Relaxed structures from a DFT study of the coincidence interface of Si-terminated NiSi2(111) with O-terminated α-quartz SiO2(0001)

They can include metastable forms and reference structures, such as a clean host or a free molecule. Learned potentials proposed many of the starting structures, and made any amorphous part.

A periodic cell (Ni37O48Si94), relaxed in r2SCAN with the first 33 atoms held:
179
Lattice="9.52 3.2978 0 -7.616 6.5957 0 -0.1649 -0.3403 27.5244" pbc="T T T"
Si -0.739 6.112 0.195
Si 3.979 2.213 0.336
Si 0.346 2.714 0.984
Si 2.35 6.122 0.952
Si 0.347 9.299 0.98
Si -5.315 5.95 1.057
Si 6.154 6.004 1.196
Ni -1.618 8.022 1.566
Ni 2.272 1.624 1.801
Ni 0.479 4.942 1.777
Ni 4.214 4.853 1.807
Ni -1.544 1.552 1.911
Ni 2.259 8.229 1.861
Ni -3.453 4.835 1.975
Si 0.386 0.519 2.417
Si 6.069 3.645 2.403
Si 4.151 7.057 2.435
Si -1.454 3.814 2.48
Si 2.314 3.779 2.501
Si -3.461 7.039 2.482
Si 0.355 7.12 2.463
Si -4.725 6.438 25.796
Si 0.007 7.894 25.789
Si -1.216 3.281 25.971
Si 3.422 4.505 26.134
O 3.299 1.285 26.399
O 0.062 6.481 26.567
O -1.65 4.631 26.768
O -0.281 2.346 26.924
O 7.673 2.518 26.865
O -5.008 5.403 27.009
O 2.869 5.795 26.954
O 3.897 3.492 27.357
Si -1.547 8.122 3.91
Si 4.213 4.805 4.035
Si 0.428 4.871 4.04
Si -1.506 1.563 4.117
Si 2.302 1.579 4.051
Si 2.288 8.162 4.09
Si -3.369 4.894 4.156
Ni 6.116 3.707 4.832
Ni 4.223 7.024 4.823
Ni 0.396 0.468 4.888
Ni -1.468 3.759 4.899
Ni 2.323 3.765 4.906
Ni -3.417 7.088 4.91
Ni 0.36 7.072 4.87
Si 0.427 2.662 5.613
Si 4.217 2.664 5.648
Si -5.315 5.945 5.591
Si 6.127 5.926 5.587
Si -1.512 5.966 5.627
Si 2.287 5.974 5.575
Si 0.399 9.252 5.624
Si 0.399 0.458 7.199
Si -1.49 3.737 7.192
Si 6.125 3.733 7.159
Si 2.341 3.764 7.193
Si 4.208 7.041 7.154
Si -3.402 7.069 7.205
Si 0.361 7.059 7.178
Ni 0.443 2.661 7.938
Ni -5.309 5.937 7.925
Ni 6.115 5.924 7.922
Ni 2.28 5.983 7.902
Ni 4.243 2.673 8.002
Ni -1.53 5.926 7.969
Ni 0.399 9.244 7.982
Si -1.483 1.563 8.693
Si 2.351 1.551 8.712
Si -3.428 4.797 8.742
Si 0.404 4.862 8.697
Si 4.191 4.877 8.705
Si 2.297 8.168 8.745
Si -1.495 8.131 8.76
Si 2.252 6.02 10.24
Si 0.487 2.665 10.256
Si 6.121 5.801 10.338
Si -5.299 5.948 10.269
Si -1.545 5.889 10.293
Si 4.365 2.736 10.39
Si 7.911 2.702 10.389
Ni -1.35 1.619 10.953
Ni 2.397 1.551 10.992
Ni 0.399 4.87 10.998
Ni 4.063 4.969 10.977
Ni -3.466 4.774 11.052
Ni -1.482 7.983 11.061
Ni 2.321 8.187 11.054
Si -1.505 3.748 11.735
Si 2.295 3.746 11.746
Ni 6.119 3.779 11.7
Si 0.451 0.48 11.772
Si -3.394 6.996 11.812
Si 0.445 7.061 11.835
Si 4.177 7.054 11.948
Si 4.259 4.78 13.239
Si -1.629 1.419 13.259
Si 2.342 1.521 13.338
Si 0.379 4.869 13.346
Si -3.428 4.795 13.429
Si 2.365 8.145 13.449
Si -1.486 8.247 13.406
Ni 0.422 0.446 14.026
Ni -1.504 3.692 13.964
Ni 2.279 3.75 13.992
Ni -3.383 6.979 14.078
Ni 0.452 7.114 14.108
Ni 6.011 3.764 14.217
Ni 4.246 7.051 14.377
Si 0.407 2.625 14.736
Si 4.133 2.546 14.81
Si 2.199 5.899 14.847
Si -1.42 5.965 14.816
Si 6.196 5.903 14.919
Si -5.311 5.995 14.899
Si 7.98 2.769 14.956
Ni 4.034 4.84 15.648
Si -1.36 3.053 16.266
Si 4.048 6.703 16.827
Si 8.078 4.063 16.988
Si -0.951 5.25 17.035
Si 3.713 3.09 17.051
O 2.899 7.618 17.569
O 0.527 5.101 17.75
O -0.154 0.165 17.805
O 2.245 3.031 17.779
O 4.65 2.07 17.924
O 5.281 6.617 17.918
O 6.822 4.272 18.048
O -1.808 6.232 17.982
Si 2.191 8.697 18.57
Si 1.316 4.014 18.677
Si 6.046 5.484 18.823
Si -2.588 7.37 18.817
O 0.837 8.078 19.204
O -3.895 6.624 19.374
O 0.252 3.07 19.465
O -2.392 3.046 19.662
O 4.941 4.729 19.722
O 2.28 4.828 19.698
O -6.341 5.797 19.771
O -1.659 7.878 20.031
Si -1.011 3.218 20.485
Si -4.948 6.158 20.49
Si -0.14 8.173 20.491
Si 3.604 4.661 20.629
O -0.878 4.692 21.121
O 7.514 3.027 21.204
O -4.455 4.834 21.296
O 3.551 3.224 21.355
O 2.449 0.788 21.509
O 0.319 7.036 21.539
O -1.007 2.113 21.654
O 3.669 5.871 21.681
Si -0.297 5.717 22.232
Si 3.025 2.046 22.334
Si 7.918 4.083 22.361
Si 4.318 7.175 22.378
O 3.115 8.017 23.02
O 0.918 5.067 23.087
O -1.568 6.133 23.123
O 4.278 1.573 23.24
O 1.77 2.581 23.19
O -0.428 0.197 23.275
O 6.621 4.416 23.285
O -4.144 3.402 23.503
Si 2.336 8.977 24.043
Si 1.14 3.783 24.059
Si -2.442 7.098 24.064
Si 5.908 5.423 24.346
O -0.338 3.481 24.628
O -3.45 6.09 24.854
O -6.096 6.471 24.94
O 1.309 8.03 24.856
O -1.402 7.956 24.974
O 4.647 4.753 25.116
O 2.16 4.003 25.28
O -2.575 2.558 25.498

A periodic cell (Ni37O48Si94), relaxed in r2SCAN with the first 33 atoms held:
179
Lattice="9.52 3.2978 0 -7.616 6.5957 0 -0.1649 -0.3403 27.5244" pbc="T T T"
Si -0.739 6.112 0.195
Si 3.979 2.213 0.336
Si 0.346 2.714 0.984
Si 2.35 6.122 0.952
Si 0.347 9.299 0.98
Si -5.315 5.95 1.057
Si 6.154 6.004 1.196
Ni -1.618 8.022 1.566
Ni 2.272 1.624 1.801
Ni 0.479 4.942 1.777
Ni 4.214 4.853 1.807
Ni -1.544 1.552 1.911
Ni 2.259 8.229 1.861
Ni -3.453 4.835 1.975
Si 0.386 0.519 2.417
Si 6.069 3.645 2.403
Si 4.151 7.057 2.435
Si -1.454 3.814 2.48
Si 2.314 3.779 2.501
Si -3.461 7.039 2.482
Si 0.355 7.12 2.463
Si -4.725 6.438 25.796
Si 0.007 7.894 25.789
Si -1.216 3.281 25.971
Si 3.422 4.505 26.134
O 3.299 1.285 26.399
O 0.062 6.481 26.567
O -1.65 4.631 26.768
O -0.281 2.346 26.924
O 7.673 2.518 26.865
O -5.008 5.403 27.009
O 2.869 5.795 26.954
O 3.897 3.492 27.357
Si -1.549 8.119 3.91
Si 4.206 4.805 4.038
Si 0.425 4.873 4.04
Si -1.512 1.572 4.117
Si 2.303 1.583 4.05
Si 2.283 8.165 4.09
Si -3.379 4.9 4.156
Ni 6.112 3.701 4.832
Ni 4.211 7.028 4.825
Ni 0.399 0.478 4.877
Ni -1.479 3.777 4.897
Ni 2.314 3.765 4.918
Ni -3.42 7.09 4.909
Ni 0.358 7.068 4.874
Si 0.407 2.669 5.612
Si 4.206 2.663 5.649
Si 6.12 5.928 5.567
Si -5.318 5.951 5.594
Si -1.519 5.979 5.646
Si 2.282 5.975 5.586
Si 0.404 9.252 5.608
Si 0.411 0.473 7.186
Si 6.119 3.718 7.156
Si -1.52 3.782 7.192
Si 2.309 3.757 7.208
Si 4.203 7.046 7.156
Si -3.411 7.079 7.207
Si 0.371 7.059 7.184
Ni 0.381 2.683 7.935
Ni -5.301 5.949 7.935
Ni 6.105 5.922 7.887
Ni 2.284 5.974 7.919
Ni 0.432 9.245 7.95
Ni 4.221 2.663 8.01
Ni -1.539 5.971 8.004
Si -1.511 1.555 8.686
Si 2.292 1.558 8.695
Si -3.423 4.823 8.735
Si 0.372 4.89 8.719
Si 4.186 4.855 8.698
Si 2.349 8.159 8.748
Si -1.488 8.165 8.764
Si 6.08 5.88 10.228
Si 0.339 2.713 10.252
Si 2.286 5.968 10.257
Si 0.488 9.233 10.285
Si 4.214 2.512 10.402
Si -5.187 6.026 10.361
Si -1.661 6.041 10.408
Ni -1.516 1.539 10.981
Ni 2.154 1.636 10.952
Ni -3.441 4.67 11.025
Ni 4.149 4.835 10.983
Ni 0.35 4.933 11.006
Ni 2.407 8.128 11.057
Ni -1.356 8.233 11.066
Si -1.501 3.737 11.739
Si 2.246 3.772 11.742
Ni -3.437 7.061 11.738
Si 0.391 0.44 11.774
Si 6.084 3.787 11.768
Si 0.459 7.092 11.843
Si 4.221 7.015 11.944
Si -1.484 1.486 13.323
Si 2.459 1.457 13.252
Si 0.391 4.884 13.349
Si 4.172 4.859 13.286
Si -3.403 4.899 13.37
Si -1.556 8.117 13.413
Si 2.379 8.142 13.457
Ni 0.465 0.441 14.025
Ni -1.477 3.714 13.969
Ni 2.29 3.753 13.987
Ni 6.045 3.791 14.019
Ni 0.459 7.112 14.117
Ni -3.356 6.975 14.289
Ni 4.257 7.051 14.373
Si 0.46 2.615 14.748
Si 4.154 2.576 14.771
Si -3.309 2.635 14.865
Si 7.962 2.76 14.917
Si -1.397 5.949 14.874
Si 2.198 5.894 14.886
Si -5.292 5.995 14.912
Ni 4.063 4.821 15.661
Si -1.345 3.031 16.255
Si 4.071 6.715 16.812
Si 8.06 4.045 16.959
Si 3.769 3.08 17.071
Si -0.917 5.211 17.063
O 2.916 7.617 17.564
O -0.169 0.142 17.768
O 2.308 3.004 17.81
O 0.568 5.054 17.753
O 4.705 2.015 17.882
O 5.3 6.621 17.91
O 6.814 4.262 18.029
O -1.766 6.17 18.043
Si 2.193 8.694 18.556
Si 1.352 3.979 18.693
Si 6.06 5.483 18.812
Si -2.56 7.336 18.821
O 0.848 8.071 19.205
O -3.886 6.623 19.371
O 0.283 3.037 19.477
O -2.365 3.031 19.649
O 4.953 4.733 19.716
O 2.294 4.813 19.717
O -6.34 5.818 19.751
O -1.651 7.878 20.035
Si -0.991 3.206 20.483
Si -4.948 6.16 20.481
Si -0.131 8.172 20.492
Si 3.625 4.654 20.636
O -0.856 4.685 21.109
O 7.523 3.028 21.2
O -4.464 4.83 21.283
O 3.58 3.213 21.356
O 2.454 0.787 21.505
O 0.324 7.036 21.544
O -1.004 2.114 21.662
O 3.684 5.859 21.693
Si -0.293 5.713 22.228
Si 3.032 2.043 22.332
Si 7.919 4.082 22.363
Si 4.322 7.175 22.379
O 3.116 8.016 23.017
O 0.918 5.07 23.093
O -1.574 6.124 23.111
O 4.276 1.565 23.247
O 1.775 2.589 23.179
O -0.43 0.193 23.28
O 6.618 4.417 23.282
O -4.137 3.411 23.504
Si 2.337 8.974 24.044
Si 1.142 3.782 24.058
Si -2.44 7.088 24.062
Si 5.908 5.426 24.344
O -0.336 3.477 24.627
O -3.447 6.085 24.859
O -6.093 6.471 24.936
O 1.313 8.028 24.86
O -1.397 7.949 24.967
O 4.645 4.758 25.114
O 2.162 3.998 25.281
O -2.574 2.557 25.497

A periodic cell (Ni37O48Si94), relaxed in r2SCAN with the first 33 atoms held:
179
Lattice="9.52 3.2978 0 -7.616 6.5957 0 -0.1953 -0.3357 27.5296" pbc="T T T"
Si -0.739 6.112 0.195
Si 3.978 2.213 0.336
Si 0.345 2.714 0.984
Si 2.349 6.122 0.952
Si 0.346 9.299 0.98
Si -5.317 5.95 1.057
Si 6.153 6.004 1.197
Ni -1.62 8.022 1.567
Ni 2.27 1.624 1.802
Ni 0.477 4.942 1.777
Ni 4.212 4.853 1.807
Ni -1.546 1.552 1.912
Ni 2.257 8.229 1.861
Ni -3.455 4.835 1.975
Si 0.383 0.52 2.417
Si 6.067 3.645 2.403
Si 4.148 7.057 2.435
Si -1.457 3.815 2.48
Si 2.311 3.779 2.502
Si -3.463 7.039 2.483
Si 0.352 7.121 2.463
Si -4.753 6.442 25.801
Si -0.022 7.899 25.793
Si -1.244 3.285 25.976
Si 3.394 4.51 26.139
O 3.27 1.289 26.404
O 0.032 6.485 26.572
O -1.68 4.636 26.773
O -0.311 2.35 26.929
O 7.643 2.522 26.87
O -5.038 5.407 27.014
O 2.839 5.8 26.96
O 3.867 3.497 27.362
Si -1.549 8.126 3.914
Si 4.198 4.813 4.036
Si 0.423 4.879 4.039
Si -1.511 1.576 4.117
Si 2.297 1.584 4.05
Si 2.288 8.173 4.087
Si -3.375 4.894 4.155
Ni 6.103 3.722 4.826
Ni 4.211 7.03 4.826
Ni 0.394 0.482 4.888
Ni -1.471 3.771 4.908
Ni 2.304 3.77 4.916
Ni -3.422 7.085 4.902
Ni 0.367 7.08 4.864
Si 0.412 2.667 5.636
Si 4.203 2.666 5.622
Si 6.121 5.943 5.583
Si -5.324 5.953 5.591
Si -1.507 5.981 5.621
Si 2.283 5.978 5.587
Si 0.39 9.264 5.599
Si 6.1 3.763 7.147
Si 0.389 0.47 7.198
Si -1.492 3.777 7.205
Si 2.31 3.761 7.206
Si -3.413 7.061 7.193
Si 0.394 7.074 7.169
Si 4.202 7.054 7.155
Ni -5.321 5.941 7.932
Ni 2.296 5.979 7.929
Ni 6.107 5.965 7.92
Ni 0.381 9.271 7.936
Ni 0.404 2.667 7.976
Ni 4.216 2.659 7.96
Ni -1.499 5.977 7.959
Si 2.31 1.528 8.714
Si -1.532 1.582 8.715
Si -3.41 4.862 8.712
Si 0.422 4.885 8.725
Si 4.201 4.874 8.674
Si -1.502 8.163 8.739
Si 2.293 8.165 8.707
Si 4.21 2.61 10.282
Si 0.403 2.658 10.292
Si 7.983 2.685 10.271
Si -1.459 5.987 10.289
Si 2.395 6.025 10.344
Si 6.015 6.02 10.338
Si -5.312 5.835 10.361
Ni 4.2 4.761 10.928
Ni 2.301 1.512 10.995
Ni -1.537 1.587 11.002
Ni -3.315 4.916 10.989
Ni 0.443 4.879 11.016
Ni 2.211 8.207 10.977
Ni -1.494 8.158 11.072
Si 2.319 3.734 11.746
Si -1.487 3.775 11.741
Si 0.375 0.46 11.767
Si 6.089 3.774 11.782
Si -3.398 7.051 11.815
Si 0.418 7.075 11.838
Ni 4.199 7.059 12.021
Si 4.173 5.047 13.238
Si -1.508 1.497 13.338
Si 2.342 1.545 13.336
Si -3.525 4.744 13.357
Si 0.382 4.898 13.362
Si 2.474 8.09 13.352
Si -1.483 8.188 13.473
Ni 0.448 0.443 14.018
Ni -1.502 3.717 13.973
Ni 2.289 3.794 13.988
Ni 6.014 3.821 14.035
Ni -3.381 6.986 14.085
Ni 0.468 7.133 14.11
Ni 4.253 7.085 14.622
Si 0.436 2.644 14.754
Si 4.14 2.585 14.764
Si -1.427 5.948 14.828
Si -3.32 2.635 14.933
Si 7.988 2.78 14.92
Si 2.21 5.931 14.88
Si -5.312 6.011 14.879
Ni 4.059 4.794 15.654
Si -1.353 3.029 16.279
Si 4.052 6.688 16.869
Si 8.064 4.033 16.979
Si -0.956 5.229 17.049
Si 3.731 3.081 17.066
O 2.886 7.555 17.646
O 0.529 5.074 17.749
O -0.167 0.11 17.774
O 2.257 3.006 17.783
O 4.654 2.011 17.888
O -1.82 6.173 18.03
O 5.281 6.58 17.959
O 6.818 4.237 18.051
Si 2.162 8.666 18.59
Si 1.326 3.993 18.678
Si 6.054 5.447 18.844
Si -2.609 7.333 18.825
O 0.794 8.072 19.215
O -3.937 6.617 19.374
O 0.27 3.054 19.485
O -2.373 3.01 19.666
O 2.295 4.818 19.687
O 4.96 4.689 19.755
O -6.389 5.805 19.795
O -1.699 7.866 20.044
Si -1.001 3.201 20.496
Si -4.984 6.15 20.498
Si -0.181 8.172 20.503
Si 3.604 4.642 20.637
O -0.883 4.681 21.124
O 7.476 3.03 21.208
O -4.486 4.821 21.292
O 3.526 3.205 21.358
O 2.426 0.773 21.528
O 0.284 7.041 21.555
O -1.008 2.103 21.671
O 3.658 5.851 21.691
Si -0.324 5.713 22.24
Si 2.997 2.037 22.345
Si 7.894 4.079 22.368
Si 4.294 7.165 22.382
O 3.088 8.003 23.024
O 0.892 5.072 23.1
O -1.604 6.123 23.123
O 1.741 2.584 23.193
O -0.458 0.179 23.28
O 4.248 1.571 23.256
O 6.598 4.421 23.29
O -4.166 3.406 23.51
Si 2.313 8.966 24.048
Si 1.112 3.784 24.066
Si -2.469 7.093 24.07
Si 5.882 5.425 24.352
O -0.367 3.482 24.632
O -3.474 6.088 24.867
O -6.119 6.469 24.936
O 1.288 8.025 24.87
O -1.424 7.955 24.971
O 4.619 4.756 25.12
O 2.132 4.002 25.288
O -2.603 2.559 25.507

A slab (Ni37O48Si94), relaxed in r2SCAN with the first 33 atoms held:
179
Lattice="9.52 3.2978 0 -7.616 6.5957 0 0 0 39.949" pbc="T T F"
Si -0.022 7.899 14.647
Si -4.753 6.442 14.654
Si -1.244 3.285 14.829
Si 3.394 4.51 14.992
O 3.27 1.289 15.257
O 0.032 6.485 15.425
O -1.68 4.636 15.626
O 0.027 9.118 15.723
O -0.311 2.35 15.782
O 2.839 5.8 15.813
O -5.038 5.407 15.867
O 3.867 3.497 16.216
Si -0.934 5.776 16.578
Si 3.783 1.877 16.719
Si 2.154 5.787 17.335
Si 0.15 2.378 17.367
Si -5.512 5.615 17.44
Si 0.15 8.963 17.363
Si 5.957 5.669 17.579
Ni -1.815 7.686 17.949
Ni 2.075 1.288 18.184
Ni 4.016 4.518 18.19
Ni 0.282 4.607 18.16
Ni 2.062 7.893 18.244
Ni 7.779 4.514 18.295
Ni -3.65 4.499 18.358
Si 0.188 0.184 18.8
Si 5.871 3.309 18.786
Si 3.953 6.721 18.818
Si 0.157 6.785 18.846
Si 2.116 3.443 18.885
Si -1.652 3.479 18.863
Si -3.659 6.703 18.865
O 6.509 5.003 6.182
O -1.654 6.471 6.201
O 2.998 8.064 6.201
O 1.88 3.211 6.275
O 7.273 3.97 7.161
O 2.554 2.162 7.302
O -1.048 5.501 7.339
O 3.388 6.956 7.307
Si -2.12 6.66 7.739
Si 2.556 8.286 7.741
Si 6.283 5.102 7.78
Si 1.56 3.324 7.857
O -3.593 6.28 8.212
O 1.031 8.221 8.192
O 4.912 4.626 8.445
O 0.139 2.893 8.451
O -2.547 2.992 8.635
O -6.207 6.037 8.692
O -1.568 7.865 8.657
O 2.233 4.484 8.76
Si -4.748 6.308 9.333
Si -0.122 8.195 9.313
Si -1.13 3.176 9.409
Si 3.675 4.714 9.474
O 2.785 1.162 10.037
O -0.964 4.665 10.009
O 7.367 3.02 10.078
O 3.721 6.167 10.174
O -4.415 5.14 10.412
O 0.252 7.021 10.365
O -1.153 2.115 10.629
O 3.826 3.555 10.597
Si -0.329 5.698 11.083
Si 3.159 2.211 11.204
Si 4.387 7.222 11.203
Si 7.901 4.002 11.254
O 9.198 3.355 11.947
O 0.898 5.053 11.927
O 1.784 2.583 11.985
O -1.567 6.121 12.019
O 3.181 7.824 12.068
O 4.257 1.544 12.168
O 5.461 6.502 12.173
O 6.712 4.218 12.341
Si 1.13 3.761 12.889
Si 2.359 8.917 12.897
Si -2.458 7.065 12.957
Si 5.923 5.344 13.204
O -0.34 3.454 13.49
O -3.474 6.053 13.737
O 1.262 8.059 13.711
O -6.125 6.485 13.794
O -1.446 7.94 13.875
O 4.627 4.77 13.992
O 2.151 3.993 14.116
O -2.619 2.599 14.362
Si -1.745 7.789 20.301
Si 2.104 1.251 20.434
Si 0.227 4.545 20.422
Si 4.002 4.478 20.419
Si 7.818 4.535 20.5
Si -3.573 4.553 20.538
Si 2.095 7.839 20.469
Ni 5.909 3.387 21.208
Ni 0.176 6.747 21.247
Ni 4.013 6.692 21.211
Ni 0.205 0.148 21.273
Ni -1.666 3.433 21.283
Ni 2.108 3.439 21.297
Ni -3.621 6.741 21.282
Si 0.217 2.333 22.016
Si 4.005 2.326 21.988
Si -5.52 5.611 21.984
Si -1.7 5.643 21.995
Si 2.086 5.643 21.979
Si 5.927 5.609 21.963
Si 0.2 8.933 21.98
Si 5.9 3.426 23.53
Si 4.001 6.712 23.542
Si 0.199 0.139 23.584
Si -1.688 3.44 23.581
Si 2.113 3.428 23.588
Si -3.611 6.706 23.574
Si 0.202 6.747 23.555
Ni 4.015 2.302 24.314
Ni -5.518 5.589 24.331
Ni -1.685 5.636 24.323
Ni 2.094 5.646 24.329
Ni 5.911 5.631 24.295
Ni 0.187 8.951 24.313
Ni 0.208 2.34 24.351
Si 4.007 4.523 25.032
Si 2.103 1.187 25.085
Si -3.592 4.524 25.098
Si 0.222 4.545 25.132
Si 7.796 4.557 25.107
Si -1.692 7.824 25.101
Si 2.083 7.832 25.111
Si 4 2.244 26.638
Si 0.196 2.331 26.674
Si -1.638 5.644 26.658
Si 5.81 5.69 26.72
Si 0.167 8.973 26.651
Si -5.518 5.465 26.76
Si 2.196 5.691 26.753
Ni 4.004 4.385 27.269
Ni 2.078 1.157 27.359
Ni 0.237 4.536 27.438
Ni -3.474 4.583 27.373
Ni 7.793 4.58 27.394
Ni -1.68 7.825 27.411
Ni 1.969 7.884 27.391
Si 2.117 3.374 28.125
Si 0.169 0.131 28.196
Si -1.676 3.442 28.248
Si 5.903 3.441 28.152
Si -3.603 6.73 28.169
Ni 3.999 6.705 28.25
Si 0.196 6.718 28.269
Si 3.956 4.665 29.532
Si 2.1 1.193 29.707
Si -3.771 4.439 29.686
Si 7.835 4.481 29.739
Si 2.221 7.738 29.73
Si 0.173 4.539 29.816
Si -1.703 7.836 29.781
Ni 2.095 3.415 30.351
Ni 5.864 3.454 30.386
Ni -3.627 6.686 30.426
Ni 0.239 0.083 30.472
Ni -1.72 3.375 30.565
Ni 0.198 6.743 30.56
Ni 3.933 6.613 30.76
Si 3.926 2.202 31.233
Si -5.492 5.613 31.342
Si -1.735 5.665 31.253
Si 0.181 8.959 31.306
Si 0.327 2.228 31.429
Si 5.926 5.641 31.363
Si 1.957 5.52 31.492
Ni 4.081 4.326 31.866
Si 2.038 3.495 32.823
Si 6.326 3.61 32.843
Si -1.575 2.202 32.862
Si -2.649 4.216 32.853
Si 4.443 7.163 33.017

A slab (Ni37O48Si94), relaxed in r2SCAN with the first 33 atoms held:
179
Lattice="9.52 3.2978 0 -7.616 6.5957 0 0 0 39.3132" pbc="T T F"
Si -4.753 6.442 19.062
Si -0.022 7.899 19.055
Si -1.244 3.285 19.238
Si 3.394 4.51 19.401
O 3.27 1.289 19.666
O 0.032 6.485 19.833
O -1.68 4.636 20.034
O 0.027 9.118 20.131
O -0.311 2.35 20.191
O 2.839 5.8 20.221
O -5.038 5.407 20.275
O 3.867 3.497 20.624
Si -0.934 5.776 20.986
Si 3.783 1.877 21.127
Si 2.154 5.787 21.743
Si 0.15 2.378 21.776
Si -5.512 5.615 21.848
Si 0.15 8.963 21.771
Si 5.957 5.669 21.988
Ni -1.815 7.686 22.358
Ni 2.075 1.288 22.593
Ni 4.016 4.518 22.599
Ni 0.282 4.607 22.569
Ni 7.779 4.514 22.703
Ni 2.062 7.893 22.652
Ni -3.65 4.499 22.766
Si 0.188 0.184 23.208
Si 5.871 3.309 23.195
Si 3.953 6.721 23.227
Si 2.116 3.443 23.293
Si -1.652 3.479 23.272
Si -3.659 6.703 23.274
Si 0.157 6.785 23.254
Si -1.463 1.521 6.484
Si 4.194 4.968 6.533
Si 2.388 1.59 6.673
Si 0.381 4.978 6.725
Si -1.447 8.188 6.887
Si -3.38 4.91 7.025
Si 2.352 8.175 7.026
Ni 6.097 3.852 7.144
Ni 0.462 0.497 7.174
Ni -1.474 3.781 7.19
Ni 2.285 3.827 7.178
Ni 0.455 7.13 7.449
Ni -3.364 7.106 7.517
Si 0.422 2.675 7.776
Si 4.206 2.757 7.846
Si 2.271 5.92 8.002
Si 6.225 5.917 7.989
Si -5.297 6.05 7.994
Ni 4.275 7.094 7.96
Si 7.985 2.849 8.108
Si -1.404 6.004 8.172
Ni 3.995 4.766 8.997
Si -1.314 2.996 9.413
Si 8.096 4.036 10.178
Si 4.041 6.667 10.191
Si -0.967 5.17 10.328
Si 3.736 3.081 10.371
O -0.13 0.117 10.977
O 4.635 1.89 11.021
O 0.518 5.012 11.031
O 2.91 7.564 10.969
O 2.271 2.955 11.085
O 5.318 6.569 11.218
O 6.852 4.24 11.258
O -1.86 6.045 11.36
Si 2.152 8.697 11.855
Si 1.328 3.955 11.965
Si 6.085 5.421 12.086
Si -2.638 7.271 12.057
O 0.761 8.116 12.44
O -3.992 6.632 12.632
O 0.29 3.015 12.79
O -2.354 2.971 12.932
O 2.308 4.798 12.947
O 4.973 4.644 12.97
O -6.445 5.852 13.093
O -1.733 7.883 13.243
Si -0.218 8.178 13.726
Si -0.996 3.171 13.782
Si -5.017 6.158 13.773
Si 3.63 4.614 13.878
O -0.891 4.653 14.404
O 7.43 3.021 14.46
O -4.51 4.812 14.532
O 3.549 3.175 14.594
O 0.254 7.028 14.755
O -5.188 7.355 14.831
O 3.696 5.819 14.933
O -1.023 2.08 14.958
Si -0.344 5.722 15.49
Si 2.994 2.047 15.614
Si 7.889 4.04 15.633
Si 4.316 7.136 15.634
O -1.631 6.156 16.35
O 3.111 7.941 16.317
O 1.729 2.631 16.422
O 0.871 5.115 16.377
O 9.083 3.416 16.492
O 4.229 1.601 16.553
O 6.614 4.367 16.588
O 5.404 6.674 16.734
Si 1.105 3.813 17.323
Si -2.478 7.106 17.333
Si 2.328 8.935 17.306
Si 5.896 5.405 17.615
O -0.368 3.491 17.893
O -3.472 6.089 18.128
O 1.293 8.019 18.139
O -6.114 6.464 18.186
O -1.42 7.955 18.229
O 4.615 4.766 18.379
O 2.133 4.008 18.541
O -2.598 2.553 18.77
Si -1.742 7.793 24.706
Si 2.103 1.252 24.845
Si 0.226 4.544 24.831
Si 3.998 4.483 24.831
Si 7.809 4.541 24.912
Si 2.096 7.837 24.883
Si -3.571 4.556 24.95
Ni 5.902 3.39 25.606
Ni 0.178 6.748 25.645
Ni 4.017 6.698 25.629
Ni 0.196 0.149 25.667
Ni -1.669 3.435 25.694
Ni 2.105 3.439 25.701
Ni -3.616 6.748 25.677
Si 0.215 2.334 26.441
Si 4.004 2.33 26.419
Si -5.518 5.621 26.392
Si -1.7 5.649 26.413
Si 2.089 5.643 26.401
Si 5.924 5.606 26.393
Si 0.188 8.933 26.394
Si 5.89 3.43 27.937
Si 0.187 0.14 27.991
Si -1.69 3.441 27.998
Si 2.114 3.427 27.999
Si -3.606 6.72 27.976
Si 0.207 6.744 27.959
Si 4.006 6.721 27.979
Ni 4.01 2.311 28.738
Ni -5.518 5.624 28.725
Ni -1.682 5.647 28.73
Ni 2.099 5.637 28.738
Ni 5.914 5.623 28.725
Ni 0.172 8.947 28.713
Ni 0.207 2.331 28.77
Si 2.105 1.207 29.54
Si -3.6 4.533 29.509
Si 0.22 4.54 29.541
Si 4.008 4.525 29.521
Si 7.799 4.547 29.54
Si -1.705 7.832 29.536
Si 2.087 7.836 29.515
Si 0.203 2.334 31.122
Si 3.999 2.26 31.089
Si -1.63 5.657 31.084
Si 0.14 8.98 31.078
Si -5.517 5.544 31.199
Si 2.182 5.669 31.201
Si 5.844 5.675 31.194
Ni -3.462 4.618 31.745
Ni 2.085 1.2 31.814
Ni 4.013 4.363 31.76
Ni 0.24 4.528 31.816
Ni 7.803 4.566 31.817
Ni -1.7 7.83 31.835
Ni 1.953 7.912 31.751
Ni 4.009 6.731 32.012
Si 0.168 0.14 32.5
Si 2.117 3.397 32.514
Si 5.915 3.434 32.529
Si -1.682 3.459 32.512
Si -3.605 6.728 32.516
Si 0.2 6.728 32.518
